Relaxed structures from a DFT study of the gas-phase insertion WCl5 + SiF2 → W(SiClF2)Cl4

They can include metastable forms and fragments. Learned potentials proposed many of the starting structures.

A free molecule (5 Cl, 2 F, 1 Si and 1 W atoms, doublet), relaxed in ωB97X-D3(BJ):
9
pbc="F F F"
W -0.157 -0.376 -0.99
Cl 1.273 -0.34 -2.716
Cl -0.604 1.843 -1.317
Cl 1.005 -2.115 -0.065
Cl -2.096 -1.338 -1.536
F 0.436 2.081 1.589
Si 0.364 0.542 1.247
F 1.341 -0.134 2.286
Cl -1.563 -0.163 1.502

The reactants' complex (5 Cl, 2 F, 1 Si and 1 W atoms, doublet), relaxed in ωB97X-D3(BJ):
9
pbc="F F F"
W 0.59 -0.692 -0.125
Cl 1.613 1.158 -0.882
Cl 2.241 -1.174 1.343
Cl -0.892 -2.048 0.915
Cl -1.33 0.056 -1.433
Cl 1.309 -2.133 -1.668
F -0.337 0.763 1.214
Si -1.895 1.351 0.617
F -1.299 2.718 0.018
